Relaxed structures from a DFT study of interstitial O in amorphous In-Ga-Zn oxide (In:Ga:Zn = 3:1:1)

They can include metastable forms and reference structures, such as a clean host or a free molecule. Learned potentials proposed many of the starting structures, and made any amorphous part.

A periodic cell (Ga14In42O99Zn14, charge -2), relaxed in r2SCAN:
169
Lattice="12.9138 0 0 0 12.9138 0 0 0 12.9138" pbc="T T T"
In 10.312 11.072 0.024
O 3.729 12.643 0.21
O 8.54 9.914 0.284
O 11.3 1.863 0.426
Ga 5.282 0.743 0.491
Ga 9.429 1.51 0.509
O 4.114 2.454 0.502
O 1.194 5.942 0.707
O 11.669 8.457 0.736
In 2.096 2.439 0.924
Zn 2.39 9.029 0.946
In 0.176 12.695 1.038
O 11.269 5.068 1.065
O 8.54 6.097 1.069
O 5.986 5.156 1.225
O 1.159 10.79 1.215
O 6.467 12.043 1.161
Ga 2.923 5.879 1.332
O 6.482 8.266 1.301
O 4.06 10.143 1.413
O 6.314 1.694 1.675
O 3.737 7.463 1.684
O 11.443 11.328 1.715
In 12.465 6.667 1.814
Ga 12.613 9.716 1.803
Ga 11.864 2.651 2.029
O 1.882 0.532 2.137
In 5.22 3.46 2.136
In 7.313 10.142 2.064
O 0.691 3.202 2.21
O 1.057 8.31 2.157
O 9.094 1.249 2.296
O 3.182 4.35 2.291
Ga 7.441 0.31 2.412
In 3.081 11.717 2.383
In 7.036 6.614 2.579
In 9.796 5.072 2.663
O 12.12 0.845 2.775
O 8.467 11.662 2.914
In 4.441 8.807 3.207
In 10.345 12.549 3.224
O 10.868 3.391 3.35
O 8.309 8.542 3.272
O 12.024 9.286 3.517
O 7.97 5.063 3.629
O 10.96 6.661 3.556
O 0.732 6.112 3.688
O 6.017 10.139 3.831
O 2.944 10.16 3.822
In 1.845 4.198 3.938
Ga 1.439 7.923 3.925
In 0.914 0.8 4.034
O 5.351 3.336 4.144
O 5.813 7.339 4.072
In 10.166 8.643 4.126
O 4.067 12.707 4.078
O 6.883 0.675 4.202
O 3.134 7.527 4.355
O 0.856 11.7 4.498
Zn 4.401 1.681 4.565
O 2.397 2.186 4.551
O 10.645 10.982 4.715
O 10.095 0.858 5.026
Zn 8.334 1.56 5.005
Zn 6.894 4.235 5.001
Ga 12.538 10.391 5.005
In 5.941 11.923 4.984
In 12.133 5.766 5.201
In 7.241 8.932 5.21
In 11.276 2.638 5.399
O 0.224 3.858 5.371
O 0.683 8.748 5.377
In 4.427 6.544 5.566
In 2.708 11.302 5.566
O 10.462 4.641 5.726
O 2.997 4.762 5.69
O 12.846 1.239 5.931
O 9.175 8.351 5.954
O 7.537 10.998 6.09
O 8.118 3.121 6.151
Zn 1.391 2.495 6.308
In 9.746 11.874 6.345
O 5.079 1.764 6.442
O 5.795 5.19 6.367
O 5.828 8.108 6.596
O 4.637 11.62 6.62
O 0.337 6.539 6.809
O 12.367 10.762 6.802
Ga 1.623 8.223 6.917
O 2.719 9.715 6.91
In 4.362 3.721 7.069
Zn 1.831 5.262 7.235
O 2.091 12.601 7.184
O 8.412 0.436 7.331
Ga 9.494 4.329 7.25
O 3.077 7.015 7.253
In 4.634 9.606 7.547
In 6.967 1.985 7.574
O 2.696 2.374 7.628
Zn 6.793 6.623 7.566
In 0.057 12.663 7.581
O 10.721 2.847 7.714
O 10.924 0.022 7.819
In 3.908 0.509 7.818
Zn 9.391 8.777 7.855
O 8.198 5.348 8.002
O 9.505 10.668 8.063
In 7.374 11.678 8.296
Zn 12.213 9.687 8.377
Ga 9.809 1.355 8.521
O 0.851 8.498 8.607
O 5.871 0.397 8.707
O 5.737 3.257 8.7
O 3.301 4.722 8.652
O 10.814 5.279 8.674
O 6.162 10.149 8.75
O 0.56 4.588 8.8
In 12.551 6.605 8.849
Ga 3.771 6.553 8.988
O 8.018 7.913 8.956
O 11.057 8.168 8.999
Ga 11.881 3.631 9.098
O 8.402 2.413 9.154
O 5.613 6.407 9.207
O 4.111 8.556 9.373
O 12.586 11.414 9.406
O 0.144 2.046 9.49
In 2.073 3.052 9.53
In 9.249 6.376 9.642
Zn 6.537 4.74 9.695
In 10.356 11.697 9.752
In 6.258 8.549 10.04
O 3.473 1.391 10.065
O 2.266 6.76 10.081
O 8.281 11.85 10.162
O 10.432 0.89 10.28
In 5.585 1.831 10.297
In 2.237 8.848 10.272
Zn 9.181 3.098 10.76
O 8.218 4.908 10.769
O 11.173 3.589 10.889
O 2.337 11.368 10.993
O 12.493 6.361 11.066
Ga 0.462 11.144 11.065
O 10.585 10.131 11.156
In 12.123 1.531 11.339
O 5.861 3.685 11.392
O 0.51 9.326 11.362
Zn 2.654 0.369 11.49
In 11.577 8.317 11.451
O 2.178 3.688 11.576
In 1.528 5.673 11.604
O 9.899 7.015 11.601
O 5.97 10.148 11.613
O 6.674 7.258 11.675
O 6.077 0.528 11.766
Zn 4.112 3.979 12.026
In 7.35 11.742 11.984
Zn 11.087 5.228 12.056
O 3.328 8.772 12.131
O 12.234 12.225 12.061
In 4.138 10.757 12.274
O 1.098 1.201 12.446
O 3.69 5.805 12.513
O 8.675 2.96 12.648
In 7.404 4.641 12.685
In 8.351 7.87 12.822
O 9.106 12.738 12.771
In 4.973 7.529 12.863

A periodic cell (Ga14In42O99Zn14, charge -2), relaxed in HSE06:
169
Lattice="12.9138 0 0 0 12.9138 0 0 0 12.9138" pbc="T T T"
In 10.284 11.063 0.025
O 3.746 12.662 0.204
O 8.547 9.872 0.283
O 11.287 1.876 0.419
Ga 5.297 0.745 0.49
Ga 9.427 1.498 0.495
O 4.092 2.465 0.538
O 1.205 5.953 0.705
O 11.687 8.434 0.731
In 2.098 2.373 0.967
Zn 2.374 9.049 0.975
In 0.186 12.647 1.031
O 11.256 5.113 1.061
O 8.521 6.088 1.052
O 6.484 12.043 1.144
O 6.008 5.117 1.25
O 1.136 10.754 1.23
Ga 2.926 5.888 1.349
O 6.471 8.258 1.307
O 4.053 10.162 1.413
O 6.299 1.686 1.692
O 3.715 7.489 1.689
O 11.429 11.315 1.696
In 12.478 6.659 1.809
Ga 12.585 9.697 1.816
Ga 11.873 2.611 2.034
O 1.878 0.482 2.146
In 7.333 10.126 2.052
O 0.698 3.175 2.208
In 5.208 3.453 2.152
O 1.033 8.3 2.192
O 9.096 1.228 2.275
O 3.193 4.382 2.333
Ga 7.445 0.294 2.405
In 3.13 11.727 2.41
In 7.035 6.609 2.574
In 9.808 5.069 2.653
O 12.131 0.813 2.756
O 8.487 11.645 2.876
In 4.452 8.806 3.209
In 10.343 12.545 3.226
O 10.88 3.387 3.331
O 8.308 8.53 3.277
O 11.969 9.295 3.531
O 7.998 5.09 3.632
O 10.973 6.635 3.569
O 0.733 6.081 3.69
O 6.037 10.133 3.816
O 3.009 10.192 3.843
In 1.85 4.177 3.946
Ga 1.438 7.871 3.937
In 0.906 0.769 4.031
O 5.377 3.324 4.142
O 5.804 7.328 4.055
In 10.155 8.575 4.13
O 4.106 12.725 4.064
O 6.91 0.634 4.198
O 3.142 7.539 4.361
O 2.388 2.16 4.531
O 0.869 11.683 4.52
Zn 4.41 1.686 4.582
O 10.673 11.049 4.738
O 10.086 0.89 5.009
Zn 8.322 1.577 5
Zn 6.904 4.253 5.002
Ga 12.529 10.383 5.004
In 5.936 11.91 4.974
In 12.142 5.729 5.199
In 7.244 8.947 5.204
In 11.283 2.63 5.396
O 0.23 3.836 5.362
O 0.696 8.737 5.361
In 4.427 6.544 5.558
In 2.705 11.289 5.585
O 10.48 4.614 5.741
O 2.997 4.752 5.689
O 12.846 1.221 5.911
O 9.167 8.372 5.948
O 7.53 11.007 6.083
O 8.103 3.12 6.16
Zn 1.403 2.459 6.293
In 9.72 11.892 6.341
O 5.78 5.198 6.362
O 5.08 1.784 6.461
O 5.827 8.122 6.573
O 4.63 11.623 6.608
O 0.315 6.533 6.796
O 12.407 10.714 6.805
Ga 1.623 8.228 6.913
O 2.718 9.717 6.926
In 4.364 3.731 7.078
Zn 1.829 5.274 7.229
O 3.075 7.018 7.242
O 2.093 12.613 7.177
O 8.41 0.438 7.348
Ga 9.509 4.321 7.268
In 4.636 9.606 7.534
In 0.051 12.613 7.533
In 6.977 1.997 7.597
O 2.693 2.382 7.634
Zn 6.785 6.625 7.568
O 10.749 2.853 7.726
O 10.936 0.021 7.783
In 3.909 0.522 7.804
Zn 9.386 8.789 7.864
O 8.218 5.366 7.984
O 9.503 10.684 8.054
In 7.373 11.691 8.301
Zn 12.243 9.672 8.4
Ga 9.84 1.355 8.515
O 3.299 4.731 8.637
O 0.866 8.455 8.611
O 5.861 0.411 8.707
O 5.739 3.26 8.71
O 10.797 5.282 8.697
O 6.171 10.153 8.714
O 0.55 4.612 8.797
In 12.52 6.604 8.832
Ga 3.772 6.561 8.975
O 8.011 7.92 8.966
O 11.059 8.173 8.986
O 8.443 2.435 9.128
Ga 11.886 3.641 9.123
O 5.606 6.418 9.196
O 4.111 8.579 9.363
O 12.583 11.418 9.391
O 0.149 2.097 9.549
In 2.07 3.074 9.523
In 9.219 6.372 9.642
Zn 6.487 4.755 9.736
In 10.355 11.688 9.743
In 6.249 8.59 10.032
O 3.461 1.401 10.061
O 2.327 6.76 10.128
O 8.283 11.831 10.158
O 10.464 0.861 10.255
In 5.544 1.838 10.294
In 2.244 8.83 10.28
Zn 9.167 3.131 10.749
O 8.179 4.931 10.79
O 11.149 3.598 10.898
Ga 0.455 11.145 11.048
O 2.326 11.382 11.01
O 12.504 6.376 11.058
O 10.618 10.147 11.164
O 0.506 9.327 11.317
In 12.118 1.528 11.351
O 5.835 3.679 11.404
Zn 2.641 0.378 11.487
O 2.184 3.717 11.542
In 11.578 8.319 11.455
In 1.527 5.678 11.609
O 9.892 7.03 11.58
O 5.943 10.216 11.58
O 6.633 7.332 11.667
O 6.093 0.574 11.765
Zn 11.087 5.249 12.047
In 7.333 11.776 11.963
Zn 4.092 3.985 12.059
O 3.321 8.796 12.141
O 12.253 12.234 12.057
In 4.119 10.771 12.28
O 1.095 1.203 12.471
O 8.656 2.937 12.634
O 3.709 5.815 12.551
In 7.392 4.596 12.705
O 9.103 12.73 12.747
In 8.332 7.845 12.803
In 4.949 7.557 12.87
